Relaxed structures from a DFT study of the reaction O-H* + MoOCl4 → O-MoOCl3* + HCl (first ligand exchange) on α-cristobalite SiO2(101) with 4.9 single silanols per nm²

They can include metastable forms and reference structures, such as a clean host or a free molecule. Learned potentials proposed many of the starting structures, and made any amorphous part.

A slab (Cl4H16MoO65Si32), relaxed in r2SCAN+rVV10 with the first 40 atoms held:
118
Lattice="12.8567 0 0 -2.0524 12.6918 0 0 0 25" pbc="T T F"
H 7.08 2.814 6
H 3.353 5.987 6
H -0.375 9.16 6
H 8.755 12.333 6
H 1.73 0.184 6.474
H 10.859 3.357 6.474
H 7.132 6.53 6.474
H 3.405 9.703 6.474
O 5.86 1.102 7.332
O 2.133 4.275 7.332
O 11.262 7.448 7.332
O 7.535 10.621 7.332
Si 6.589 2.542 7.355
Si 2.862 5.715 7.355
Si -0.866 8.888 7.355
Si 8.264 12.061 7.355
Si 2.254 0.295 7.843
O 9.267 0.518 7.774
Si 11.383 3.467 7.843
O 5.539 3.691 7.774
Si 7.656 6.64 7.843
O 1.812 6.864 7.774
Si 3.929 9.813 7.843
O 10.941 10.037 7.774
O 0 2.816 7.898
O 9.129 5.989 7.898
O 5.402 9.162 7.898
O 1.675 12.335 7.898
Si 5.232 0.017 8.345
O 2.383 1.84 8.29
Si 1.505 3.19 8.345
O 11.512 5.013 8.29
Si 10.634 6.363 8.345
O 7.785 8.186 8.29
Si 6.907 9.536 8.345
O 4.058 11.358 8.29
O 7.806 2.577 8.414
O 4.078 5.75 8.414
O 0.351 8.923 8.414
O 9.481 12.096 8.414
Si 1.65 8.062 8.849
Si 9.105 1.719 8.854
O 10.407 2.674 8.864
Si 5.378 4.892 8.853
O 6.679 5.849 8.862
O 2.949 9.024 8.864
Si 10.781 11.237 8.855
O -0.773 12.194 8.863
O 5.217 0.663 9.824
O 1.527 3.847 9.815
O 10.649 7.008 9.823
O 6.927 10.185 9.821
O 1.464 7.455 10.334
O 8.906 1.149 10.354
O 5.197 4.32 10.353
O 10.613 10.661 10.356
O 0.057 2.196 11.216
Si 0.84 3.613 11.25
O 5.446 8.555 11.241
Si 4.573 0.471 11.286
O 9.188 5.373 11.261
Si 9.981 6.785 11.271
Si 6.248 9.961 11.262
O 1.747 11.737 11.329
O 3.563 1.676 11.636
O -0.189 4.814 11.57
O 8.977 8.007 11.6
O 5.241 11.183 11.583
Si 9.389 1.369 11.887
Si 5.669 4.557 11.887
Si 1.938 7.672 11.866
Si 11.061 10.904 11.896
O 10.861 0.763 12.121
O 3.415 7.088 12.13
O 9.505 2.937 12.25
O 7.132 3.937 12.153
O 5.805 6.128 12.231
O 2.042 9.251 12.188
O -0.325 10.299 12.186
O -1.672 12.475 12.229
O 5.763 0.508 12.377
Si 12.404 1.158 12.359
O 1.994 3.651 12.38
Si 8.68 4.317 12.391
O 11.147 6.81 12.394
Si 4.955 7.493 12.372
O 7.405 9.977 12.392
Si 1.231 10.622 12.38
Si -0.399 5.923 12.736
Si 5.009 12.303 12.732
O 8.348 0.581 12.848
Si 3.322 2.816 12.773
O 4.601 3.805 12.841
O 0.892 6.894 12.819
Si 8.734 9.125 12.75
O 9.997 10.133 12.839
O -0.234 1.857 13.813
O 5.173 8.165 13.838
O 8.914 4.979 13.859
O 1.564 11.188 13.901
H 2.515 11.371 14.043
O -0.753 5.194 14.147
O 4.572 11.579 14.125
H 0.639 1.742 14.213
O 2.938 2.169 14.207
H 9.818 4.934 14.198
H 6.071 8.121 14.193
O 8.383 8.41 14.168
H -0.35 4.337 14.325
H 8.82 7.58 14.381
H 4.952 10.725 14.361
H 3.52 1.575 14.694
Cl -0.237 8.925 15.19
Cl -0.965 12.034 15.492
Cl 2.78 9.553 16.176
Mo 0.789 10.713 16.192
Cl 2.031 12.677 16.471
O 0.347 10.466 17.763

A slab (Cl4H16MoO65Si32), relaxed in r2SCAN+rVV10 with the first 40 atoms held:
118
Lattice="12.8567 0 0 -2.0524 12.6918 0 0 0 25" pbc="T T F"
H 7.08 2.814 6
H 3.353 5.987 6
H -0.375 9.16 6
H 8.755 12.333 6
H 1.73 0.184 6.474
H 10.859 3.357 6.474
H 7.132 6.53 6.474
H 3.405 9.703 6.474
O 5.86 1.102 7.332
O 2.133 4.275 7.332
O 11.262 7.448 7.332
O 7.535 10.621 7.332
Si 6.589 2.542 7.355
Si 2.862 5.715 7.355
Si -0.866 8.888 7.355
Si 8.264 12.061 7.355
Si 2.254 0.295 7.843
O 9.267 0.518 7.774
Si 11.383 3.467 7.843
O 5.539 3.691 7.774
Si 7.656 6.64 7.843
O 1.812 6.864 7.774
Si 3.929 9.813 7.843
O 10.941 10.037 7.774
O 0 2.816 7.898
O 9.129 5.989 7.898
O 5.402 9.162 7.898
O 1.675 12.335 7.898
Si 5.232 0.017 8.345
O 2.383 1.84 8.29
Si 1.505 3.19 8.345
O 11.512 5.013 8.29
Si 10.634 6.363 8.345
O 7.785 8.186 8.29
Si 6.907 9.536 8.345
O 4.058 11.358 8.29
O 7.806 2.577 8.414
O 4.078 5.75 8.414
O 0.351 8.923 8.414
O 9.481 12.096 8.414
Si 9.109 1.722 8.844
Si 10.774 11.236 8.848
O 10.408 2.678 8.864
Si 5.379 4.893 8.855
O 6.681 5.848 8.863
Si 1.65 8.065 8.855
O 2.953 9.021 8.864
O -0.774 12.186 8.866
O 5.238 0.625 9.845
O 1.539 3.818 9.83
O 10.664 7.003 9.824
O 6.929 10.185 9.822
O 8.934 1.139 10.338
O 10.513 10.649 10.327
O 5.204 4.333 10.362
O 1.464 7.493 10.355
O 9.259 5.294 11.23
O 5.527 8.457 11.205
Si 4.604 0.37 11.306
O 0.156 2.105 11.254
Si 0.902 3.541 11.284
Si 10.018 6.724 11.27
Si 6.288 9.884 11.264
O 1.778 11.644 11.312
O -0.139 4.725 11.635
O 8.977 7.904 11.63
O 3.612 1.583 11.686
O 5.234 11.05 11.651
Si 11.065 10.799 11.839
Si 9.459 1.329 11.856
Si 5.707 4.519 11.893
Si 1.955 7.673 11.89
O -0.328 10.134 11.925
O 10.925 0.708 12.077
O 7.18 3.901 12.108
O 3.438 7.071 12.096
O -1.624 12.353 12.248
O 9.557 2.884 12.27
O 5.817 6.077 12.309
O 2.06 9.228 12.314
O 5.795 0.374 12.411
Si 12.474 1.05 12.368
O 2.067 3.575 12.405
Si 8.727 4.264 12.371
O 11.188 6.746 12.385
Si 4.977 7.454 12.362
O 7.452 9.918 12.383
Si 1.16 10.571 12.368
Si 5.086 12.24 12.729
O 8.416 0.516 12.784
Si 3.394 2.74 12.803
O 4.674 3.724 12.847
Si -0.358 5.874 12.758
O 0.928 6.851 12.832
Si 8.761 9.044 12.761
O 10.046 10.023 12.83
O -0.192 1.701 13.847
O 8.938 4.948 13.834
O 5.162 8.208 13.8
O 1.073 11.202 13.849
H 0.68 1.595 14.249
H 9.835 4.897 14.192
O -0.727 5.192 14.19
H 6.041 8.146 14.199
O 8.394 8.356 14.188
O 4.911 11.55 14.224
O 3.051 2.117 14.262
H 4.942 10.581 14.253
H -0.273 4.379 14.43
H 8.787 7.499 14.387
H 1.839 11.324 14.419
H 3.7 1.576 14.725
Cl 6.906 1.8 15.255
Cl 7.304 12.466 15.946
Cl 2.724 12.398 16.301
Mo 5.084 12.539 16.454
Cl 5.057 10.287 16.921
O 7.221 0.453 17.988

A slab (Cl4H16MoO65Si32), relaxed in r2SCAN+rVV10 with the first 40 atoms held:
118
Lattice="12.8567 0 0 -2.0524 12.6918 0 0 0 25" pbc="T T F"
H 7.08 2.814 6
H 3.353 5.987 6
H -0.375 9.16 6
H 8.755 12.333 6
H 1.73 0.184 6.474
H 10.859 3.357 6.474
H 7.132 6.53 6.474
H 3.405 9.703 6.474
O 5.86 1.102 7.332
O 2.133 4.275 7.332
O 11.262 7.448 7.332
O 7.535 10.621 7.332
Si 6.589 2.542 7.355
Si 2.862 5.715 7.355
Si -0.866 8.888 7.355
Si 8.264 12.061 7.355
Si 2.254 0.295 7.843
O 9.267 0.518 7.774
Si 11.383 3.467 7.843
O 5.539 3.691 7.774
Si 7.656 6.64 7.843
O 1.812 6.864 7.774
Si 3.929 9.813 7.843
O 10.941 10.037 7.774
O 0 2.816 7.898
O 9.129 5.989 7.898
O 5.402 9.162 7.898
O 1.675 12.335 7.898
Si 5.232 0.017 8.345
O 2.383 1.84 8.29
Si 1.505 3.19 8.345
O 11.512 5.013 8.29
Si 10.634 6.363 8.345
O 7.785 8.186 8.29
Si 6.907 9.536 8.345
O 4.058 11.358 8.29
O 7.806 2.577 8.414
O 4.078 5.75 8.414
O 0.351 8.923 8.414
O 9.481 12.096 8.414
Si 9.109 1.722 8.847
Si 10.776 11.237 8.848
O 10.409 2.677 8.864
Si 5.378 4.895 8.857
O 6.682 5.847 8.864
Si 1.645 8.064 8.851
O 2.954 9.015 8.866
O -0.773 12.188 8.865
O 5.248 0.62 9.847
O 1.55 3.823 9.827
O 10.664 7.004 9.822
O 6.946 10.154 9.835
O 8.934 1.15 10.347
O 1.411 7.488 10.341
O 10.527 10.657 10.329
O 5.195 4.355 10.372
O 0.164 2.088 11.22
O 9.267 5.284 11.221
O 5.525 8.449 11.24
Si 4.622 0.336 11.307
Si 0.909 3.524 11.273
Si 10.024 6.717 11.27
Si 6.324 9.858 11.289
O 1.814 11.6 11.289
O -0.141 4.696 11.631
O 8.985 7.89 11.643
O 3.613 1.533 11.696
O 5.277 11.04 11.65
Si 11.08 10.808 11.841
Si 9.457 1.336 11.868
Si 5.689 4.515 11.908
Si 1.931 7.634 11.865
O -0.312 10.143 11.927
O 3.411 6.999 11.987
O 10.928 0.722 12.081
O 7.172 3.918 12.104
O 9.542 2.888 12.297
Si 4.919 7.437 12.346
O 2.061 9.181 12.315
O -1.613 12.362 12.256
O 5.809 0.341 12.416
Si 12.481 1.057 12.356
O 2.073 3.545 12.395
Si 8.719 4.275 12.37
O 5.767 6.063 12.386
O 11.2 6.725 12.378
O 7.475 9.872 12.416
Si 1.188 10.544 12.359
Si 5.108 12.218 12.735
O 8.422 0.514 12.797
Si 3.39 2.7 12.8
O 4.673 3.683 12.847
Si -0.362 5.839 12.759
O 0.93 6.812 12.834
Si 8.806 9.021 12.798
O 10.059 10.042 12.825
O 5.024 8.275 13.746
O -0.175 1.744 13.82
O 8.906 4.987 13.825
O 1.141 11.201 13.831
H 0.698 1.638 14.22
H 9.801 4.972 14.191
O -0.727 5.141 14.183
O 8.632 8.335 14.249
H 5.033 10.523 14.209
O 4.935 11.49 14.214
O 3.036 2.086 14.26
H -0.368 4.262 14.349
H 8.602 7.373 14.283
H 1.898 11.219 14.426
H 5.01 7.808 14.585
H 3.651 1.482 14.688
Cl 6.884 1.675 15.342
Cl 7.344 12.369 15.912
Cl 2.783 12.168 16.374
Mo 5.134 12.377 16.464
Cl 5.187 10.1 16.85
O 7.294 0.236 18.017

A slab (Cl4H16MoO65Si32), relaxed in r2SCAN+rVV10 with the first 40 atoms held:
118
Lattice="12.8567 0 0 -2.0524 12.6918 0 0 0 25" pbc="T T F"
H 7.08 2.814 6
H 3.353 5.987 6
H -0.375 9.16 6
H 8.755 12.333 6
H 1.73 0.184 6.474
H 10.859 3.357 6.474
H 7.132 6.53 6.474
H 3.405 9.703 6.474
O 5.86 1.102 7.332
O 2.133 4.275 7.332
O 11.262 7.448 7.332
O 7.535 10.621 7.332
Si 6.589 2.542 7.355
Si 2.862 5.715 7.355
Si -0.866 8.888 7.355
Si 8.264 12.061 7.355
Si 2.254 0.294 7.843
O 9.266 0.518 7.774
Si 11.383 3.467 7.843
O 5.539 3.691 7.774
Si 7.656 6.64 7.843
O 1.812 6.864 7.774
Si 3.929 9.813 7.843
O 10.942 10.037 7.774
O 0 2.816 7.898
O 9.129 5.989 7.898
O 5.402 9.162 7.898
O 1.675 12.335 7.898
Si 5.232 0.017 8.345
O 2.383 1.84 8.29
Si 1.505 3.19 8.345
O 11.512 5.013 8.29
Si 10.634 6.363 8.345
O 7.785 8.186 8.29
Si 6.907 9.536 8.345
O 4.058 11.358 8.29
O 7.806 2.577 8.414
O 4.078 5.75 8.414
O 0.351 8.923 8.414
O 9.48 12.096 8.414
Si 9.109 1.721 8.847
Si 10.773 11.236 8.849
O 10.409 2.677 8.864
Si 5.379 4.894 8.855
O 6.681 5.848 8.863
Si 1.65 8.065 8.855
O 2.953 9.021 8.864
O -0.774 12.186 8.867
O 5.237 0.626 9.843
O 1.539 3.821 9.829
O 10.666 7.003 9.823
O 6.926 10.186 9.822
O 8.937 1.14 10.342
O 10.51 10.648 10.326
O 5.204 4.334 10.362
O 1.465 7.493 10.355
O 0.16 2.104 11.248
O 9.262 5.291 11.228
O 5.528 8.458 11.207
Si 4.605 0.373 11.307
Si 0.903 3.542 11.281
Si 10.019 6.721 11.269
Si 6.29 9.884 11.267
O 1.781 11.646 11.317
O -0.141 4.723 11.634
O 8.978 7.901 11.626
O 3.611 1.584 11.686
O 5.236 11.049 11.661
Si 11.066 10.796 11.838
Si 9.461 1.329 11.862
Si 5.707 4.52 11.893
Si 1.956 7.672 11.89
O -0.326 10.131 11.915
O 10.93 0.712 12.083
O 7.18 3.903 12.108
O 3.439 7.071 12.096
O -1.622 12.349 12.245
O 9.555 2.883 12.278
O 5.818 6.079 12.309
O 2.061 9.227 12.312
O 5.801 0.383 12.406
Si 12.481 1.05 12.366
O 2.068 3.579 12.401
Si 8.727 4.265 12.372
O 11.189 6.744 12.385
Si 4.978 7.455 12.364
O 7.457 9.916 12.382
Si 1.159 10.569 12.367
Si 5.086 12.243 12.734
O 8.422 0.51 12.791
Si 3.393 2.743 12.802
O 4.674 3.726 12.847
Si -0.358 5.873 12.758
O 0.928 6.849 12.83
Si 8.764 9.039 12.76
O 10.049 10.018 12.828
O -0.172 1.703 13.842
O 8.935 4.957 13.832
O 5.161 8.208 13.802
O 1.059 11.194 13.848
H 0.705 1.603 14.235
H 9.83 4.902 14.195
O -0.725 5.191 14.19
H 6.041 8.152 14.2
O 8.399 8.344 14.184
O 4.887 11.56 14.231
O 3.045 2.122 14.259
H 4.931 10.592 14.268
H -0.27 4.378 14.431
H 8.773 7.475 14.364
H 1.818 11.34 14.423
H 3.692 1.587 14.733
Cl 6.885 1.807 15.251
Cl 7.244 12.44 16.009
Cl 2.654 12.45 16.278
Mo 5.016 12.552 16.465
Cl 4.933 10.301 16.929
O 7.136 0.468 18

A slab (Cl3H15MoO65Si32), relaxed in r2SCAN+rVV10 with the first 40 atoms held:
116
Lattice="12.8567 0 0 -2.0524 12.6918 0 0 0 25" pbc="T T F"
H 7.08 2.814 6
H 3.353 5.987 6
H -0.375 9.16 6
H 8.755 12.333 6
H 1.73 0.184 6.474
H 10.859 3.357 6.474
H 7.132 6.53 6.474
H 3.405 9.703 6.474
O 5.86 1.102 7.332
O 2.133 4.275 7.332
O 11.262 7.448 7.332
O 7.535 10.621 7.332
Si 6.589 2.542 7.355
Si 2.862 5.715 7.355
Si -0.866 8.888 7.355
Si 8.264 12.061 7.355
Si 2.254 0.295 7.843
O 9.267 0.518 7.774
Si 11.383 3.467 7.843
O 5.539 3.691 7.774
Si 7.656 6.64 7.843
O 1.812 6.864 7.774
Si 3.929 9.813 7.843
O 10.941 10.037 7.774
O 0 2.816 7.898
O 9.129 5.989 7.898
O 5.402 9.162 7.898
O 1.675 12.335 7.898
Si 5.232 0.017 8.345
O 2.383 1.84 8.29
Si 1.505 3.19 8.345
O 11.512 5.013 8.29
Si 10.634 6.363 8.345
O 7.785 8.186 8.29
Si 6.907 9.536 8.345
O 4.058 11.358 8.29
O 7.806 2.577 8.414
O 4.078 5.75 8.414
O 0.351 8.923 8.414
O 9.481 12.096 8.414
Si 5.382 4.895 8.849
Si 9.103 1.718 8.851
O 10.408 2.671 8.865
O 6.681 5.85 8.863
Si 1.651 8.065 8.854
O 2.952 9.022 8.862
Si 10.777 11.237 8.853
O -0.775 12.193 8.865
O 5.243 0.642 9.835
O 1.506 3.809 9.836
O 10.667 7.013 9.819
O 6.946 10.19 9.816
O 8.877 1.141 10.341
O 10.566 10.661 10.346
O 5.216 4.329 10.355
O 1.474 7.483 10.351
O 9.278 5.308 11.236
O 5.478 8.528 11.205
Si 4.611 0.412 11.299
O 0.088 2.174 11.333
Si 0.868 3.59 11.3
Si 10.015 6.749 11.265
Si 6.272 9.939 11.253
O 1.746 11.709 11.31
O 3.62 1.648 11.639
O -0.133 4.804 11.649
O 8.964 7.927 11.604
O 5.258 11.144 11.591
Si 9.403 1.317 11.862
Si 5.735 4.568 11.872
Si 1.966 7.705 11.881
Si 11.065 10.833 11.877
O 10.869 0.665 12.011
O 7.195 3.939 12.121
O 3.44 7.09 12.117
O -0.32 10.206 12.059
O 5.845 6.133 12.24
O 2.083 9.272 12.242
O 9.554 2.877 12.255
O -1.672 12.392 12.293
O 5.783 0.43 12.411
Si 12.389 1.071 12.383
O 2.073 3.634 12.386
Si 8.752 4.272 12.374
O 11.177 6.802 12.387
Si 4.98 7.493 12.354
O 7.43 9.935 12.382
Si 1.203 10.62 12.391
Si 3.417 2.82 12.722
Si 8.74 9.059 12.743
O 8.371 0.55 12.842
O 4.68 3.806 12.838
Si -0.36 5.951 12.776
O 0.926 6.927 12.845
O 10.023 10.04 12.831
Si 5.046 12.245 12.764
O 8.981 4.947 13.837
O 5.2 8.192 13.81
O 12.541 1.746 13.852
O 1.277 11.225 13.889
O 3.192 2.112 14.186
H 9.882 4.898 14.187
O -0.738 5.293 14.211
H 6.099 8.14 14.164
O 8.374 8.35 14.163
O 4.747 11.504 14.176
H 4.993 10.575 14.256
H 2.139 11.419 14.274
H 8.784 7.5 14.358
H -0.151 1.173 14.606
H -0.117 4.676 14.616
Cl 1.938 4.057 15.846
O 1.562 0.871 16.039
Mo 2.854 1.913 15.989
Cl 4.747 0.642 16.151
Cl 3.138 2.427 18.203

A slab (Cl3H15MoO65Si32), relaxed in r2SCAN+rVV10 with the first 40 atoms held:
116
Lattice="12.8567 0 0 -2.0524 12.6918 0 0 0 25" pbc="T T F"
H 7.08 2.814 6
H 3.353 5.987 6
H -0.375 9.16 6
H 8.755 12.333 6
H 1.73 0.184 6.474
H 10.859 3.357 6.474
H 7.132 6.53 6.474
H 3.405 9.703 6.474
O 5.86 1.102 7.332
O 2.133 4.275 7.332
O 11.262 7.448 7.332
O 7.535 10.621 7.332
Si 6.589 2.542 7.355
Si 2.862 5.715 7.355
Si -0.866 8.888 7.355
Si 8.264 12.061 7.355
Si 2.254 0.295 7.843
O 9.267 0.518 7.774
Si 11.383 3.467 7.843
O 5.539 3.691 7.774
Si 7.656 6.64 7.843
O 1.812 6.864 7.774
Si 3.929 9.813 7.843
O 10.941 10.037 7.774
O 0 2.816 7.898
O 9.129 5.989 7.898
O 5.402 9.162 7.898
O 1.675 12.335 7.898
Si 5.232 0.017 8.345
O 2.383 1.84 8.29
Si 1.505 3.19 8.345
O 11.512 5.013 8.29
Si 10.634 6.363 8.345
O 7.785 8.186 8.29
Si 6.907 9.536 8.345
O 4.058 11.358 8.29
O 7.806 2.577 8.414
O 4.078 5.75 8.414
O 0.351 8.923 8.414
O 9.481 12.096 8.414
Si 9.102 1.718 8.849
O 10.408 2.67 8.864
Si 5.379 4.895 8.85
O 6.682 5.848 8.865
Si 1.647 8.065 8.853
O 2.952 9.018 8.865
Si 10.779 11.239 8.851
O -0.773 12.193 8.864
O 5.248 0.644 9.835
O 1.56 3.815 9.832
O 10.649 6.994 9.83
O 6.956 10.161 9.828
O 8.875 1.134 10.335
O 1.428 7.497 10.35
O 5.191 4.331 10.354
O 10.58 10.68 10.351
O 0.11 2.116 11.204
O 5.516 8.483 11.248
Si 4.654 0.351 11.301
Si 0.89 3.53 11.266
O 9.276 5.306 11.289
Si 10.033 6.738 11.299
Si 6.322 9.888 11.281
O 1.826 11.624 11.276
O -0.128 4.723 11.619
O 5.298 11.086 11.623
O 3.611 1.528 11.698
O 9.013 7.928 11.674
Si 9.421 1.313 11.847
Si 5.719 4.523 11.874
Si 1.957 7.634 11.874
Si 11.1 10.852 11.874
O 10.892 0.66 11.972
O 3.439 7.017 12.001
O -0.285 10.209 12.033
O 7.179 3.877 12.065
O 9.563 2.869 12.246
Si 12.409 1.078 12.319
O 5.816 6.071 12.31
O 2.066 9.185 12.333
O -1.629 12.411 12.304
O 5.834 0.372 12.396
O 2.052 3.515 12.402
Si 8.72 4.243 12.385
O 11.231 6.753 12.385
Si 4.96 7.439 12.361
O 7.477 9.893 12.404
Si 1.249 10.577 12.365
Si 3.413 2.733 12.741
O 8.412 0.532 12.839
O 4.668 3.724 12.821
Si -0.342 5.852 12.765
O 0.954 6.818 12.844
Si 8.814 9.072 12.813
O 10.08 10.076 12.845
Si 5.105 12.207 12.77
O 12.536 1.855 13.747
O 5.146 8.06 13.847
O 1.455 11.325 13.801
O 8.824 4.856 13.878
H 4.966 8.995 14.003
O -0.675 5.125 14.179
H 9.7 5.051 14.23
O 4.924 11.369 14.15
O 3.226 2.106 14.262
H -0.434 4.194 14.254
O 8.688 8.455 14.298
H 0.081 1.371 14.481
H 7.907 7.933 14.5
H 1.368 10.805 14.605
H 4.65 11.848 14.938
Cl 5.863 1.597 15.394
Cl 1.525 0.196 15.807
Mo 3.62 1.217 15.821
Cl 2.292 11.97 16.867
O 3.384 2.308 17.037

A slab (Cl3H15MoO65Si32), relaxed in r2SCAN+rVV10 with the first 40 atoms held:
116
Lattice="12.8567 0 0 -2.0524 12.6918 0 0 0 25" pbc="T T F"
H 7.08 2.814 6
H 3.353 5.987 6
H -0.375 9.16 6
H 8.755 12.333 6
H 1.73 0.184 6.474
H 10.859 3.357 6.474
H 7.132 6.53 6.474
H 3.405 9.703 6.474
O 5.86 1.102 7.332
O 2.133 4.275 7.332
O 11.262 7.448 7.332
O 7.535 10.621 7.332
Si 6.589 2.542 7.355
Si 2.862 5.715 7.355
Si -0.866 8.888 7.355
Si 8.264 12.061 7.355
Si 2.254 0.295 7.843
O 9.267 0.518 7.774
Si 11.383 3.467 7.843
O 5.539 3.691 7.774
Si 7.656 6.64 7.843
O 1.812 6.864 7.774
Si 3.929 9.813 7.843
O 10.941 10.037 7.774
O 0 2.816 7.898
O 9.129 5.989 7.898
O 5.402 9.162 7.898
O 1.675 12.335 7.898
Si 5.232 0.017 8.345
O 2.383 1.84 8.29
Si 1.505 3.19 8.345
O 11.512 5.013 8.29
Si 10.634 6.363 8.345
O 7.785 8.186 8.29
Si 6.907 9.536 8.345
O 4.058 11.358 8.29
O 7.806 2.577 8.414
O 4.078 5.75 8.414
O 0.351 8.923 8.414
O 9.481 12.096 8.414
Si 9.105 1.719 8.85
Si 10.773 11.239 8.847
O 10.409 2.673 8.863
Si 5.38 4.894 8.852
O 6.681 5.85 8.862
Si 1.65 8.065 8.854
O 2.951 9.023 8.865
O -0.771 12.184 8.868
O 1.534 3.808 9.833
O 10.678 7.011 9.819
O 6.946 10.181 9.819
O 5.242 0.612 9.851
O 8.898 1.149 10.343
O 10.51 10.674 10.335
O 5.209 4.326 10.353
O 1.462 7.499 10.358
O 9.279 5.287 11.207
O 5.485 8.504 11.203
Si 4.64 0.397 11.333
O 0.15 2.099 11.273
Si 0.902 3.533 11.29
Si 10.027 6.722 11.261
Si 6.28 9.915 11.257
O 1.773 11.68 11.356
O -0.144 4.717 11.63
O 8.977 7.895 11.613
O 5.266 11.119 11.604
O 3.644 1.614 11.689
Si 9.428 1.327 11.863
Si 5.72 4.543 11.877
Si 1.948 7.659 11.895
O -0.347 10.156 11.935
Si 11.033 10.811 11.855
O 10.9 0.686 12.016
O 7.191 3.923 12.101
O 3.434 7.079 12.106
O 9.566 2.886 12.269
O 5.834 6.11 12.254
O 2.03 9.222 12.327
Si 1.153 10.567 12.336
O -1.656 12.352 12.322
O 5.812 0.382 12.443
Si 12.429 1.055 12.374
O 2.073 3.585 12.4
Si 8.742 4.27 12.357
O 11.192 6.746 12.383
Si 4.977 7.473 12.352
O 7.44 9.9 12.382
O 8.399 0.555 12.832
Si 3.412 2.774 12.804
O 4.681 3.776 12.842
Si -0.364 5.859 12.758
O 0.925 6.835 12.835
Si 8.744 9.022 12.754
O 10.024 10.011 12.829
Si 5.099 12.22 12.787
O -0.283 1.753 13.835
O 8.957 4.98 13.81
O 5.166 8.186 13.806
O 1.151 11.206 13.852
H 9.853 4.924 14.172
O -0.73 5.164 14.184
H 6.061 8.167 14.173
O 8.394 8.308 14.172
H 4.898 10.531 14.234
O 4.958 11.492 14.221
O 3.112 2.16 14.269
H 8.725 7.413 14.311
H -0.326 4.311 14.376
H 0.301 1.325 14.471
H 3.81 1.698 14.745
Cl -0.462 9.279 15.197
O -0.719 12.433 15.499
Mo 0.516 11.324 15.595
Cl 2.413 12.52 16.113
Cl 0.466 10.718 17.806

A slab (Cl3H15MoO65Si32), relaxed in r2SCAN+rVV10 with the first 40 atoms held:
116
Lattice="12.8567 0 0 -2.0524 12.6918 0 0 0 25" pbc="T T F"
H 7.08 2.814 6
H 3.353 5.987 6
H -0.375 9.16 6
H 8.755 12.333 6
H 1.73 0.184 6.474
H 10.859 3.357 6.474
H 7.132 6.53 6.474
H 3.405 9.703 6.474
O 5.86 1.102 7.332
O 2.133 4.275 7.332
O 11.262 7.448 7.332
O 7.535 10.621 7.332
Si 6.589 2.542 7.355
Si 2.862 5.715 7.355
Si -0.866 8.888 7.355
Si 8.264 12.061 7.355
Si 2.254 0.294 7.843
O 9.266 0.518 7.774
Si 11.383 3.467 7.843
O 5.539 3.691 7.774
Si 7.656 6.64 7.843
O 1.812 6.864 7.774
Si 3.929 9.813 7.843
O 10.942 10.037 7.774
O 0 2.816 7.898
O 9.129 5.989 7.898
O 5.402 9.162 7.898
O 1.675 12.335 7.898
Si 5.232 0.017 8.345
O 2.383 1.84 8.29
Si 1.505 3.19 8.345
O 11.512 5.013 8.29
Si 10.634 6.363 8.345
O 7.785 8.186 8.29
Si 6.907 9.536 8.345
O 4.058 11.358 8.29
O 7.806 2.577 8.414
O 4.078 5.75 8.414
O 0.351 8.923 8.414
O 9.48 12.096 8.414
Si 5.375 4.888 8.85
Si 10.78 11.239 8.849
Si 9.107 1.72 8.852
O 10.408 2.676 8.864
O 6.677 5.846 8.864
Si 1.651 8.065 8.854
O 2.952 9.024 8.864
O -0.773 12.193 8.864
O 5.235 0.672 9.821
O 1.537 3.856 9.809
O 10.643 7.001 9.827
O 6.908 10.173 9.831
O 5.175 4.266 10.326
O 10.592 10.663 10.346
O 8.942 1.136 10.352
O 1.473 7.497 10.356
O 0.132 2.163 11.22
Si 4.615 0.428 11.285
Si 0.883 3.597 11.253
O 9.227 5.36 11.298
Si 10.01 6.777 11.295
O 5.503 8.509 11.296
Si 6.305 9.912 11.302
O 1.838 11.672 11.287
O -0.149 4.784 11.602
O 9.009 7.991 11.647
O 3.583 1.599 11.678
O 5.273 11.107 11.687
Si 5.706 4.472 11.842
Si 9.47 1.367 11.869
Si 1.973 7.671 11.888
Si -1.747 10.87 11.865
O 7.171 3.833 12.037
O 10.936 0.743 12.105
O 3.447 7.054 12.106
O -0.276 10.228 12.065
O 9.58 2.929 12.234
O 5.845 6.043 12.164
O -1.591 12.434 12.236
O 2.089 9.236 12.298
O 5.83 0.468 12.355
Si 12.483 1.119 12.358
O 2.057 3.633 12.36
Si 8.688 4.273 12.378
O 11.202 6.796 12.387
Si 5.004 7.397 12.37
O 7.485 9.96 12.394
Si 1.258 10.615 12.363
Si 5.093 12.317 12.727
O 8.43 0.578 12.837
Si 3.359 2.778 12.778
O 4.667 3.726 12.835
Si -0.359 5.907 12.757
O 0.931 6.884 12.84
Si 8.812 9.12 12.803
O 10.085 10.116 12.85
O -0.153 1.799 13.821
O 1.483 11.358 13.809
O 8.755 4.871 13.878
O 5.363 7.885 13.873
H 0.75 1.777 14.17
O 2.945 2.171 14.225
H 9.617 5.108 14.239
O -0.692 5.196 14.177
O 4.815 11.663 14.227
H -0.381 4.295 14.317
H 4.776 8.486 14.349
O 8.652 8.481 14.275
H 7.825 8.024 14.46
H 0.95 11.072 14.557
H 3.63 1.745 14.756
Cl 5.781 1.34 15.482
Cl 3.291 9.476 15.65
Mo 3.848 11.724 15.798
Cl 1.846 11.985 16.927
O 4.981 11.665 16.997
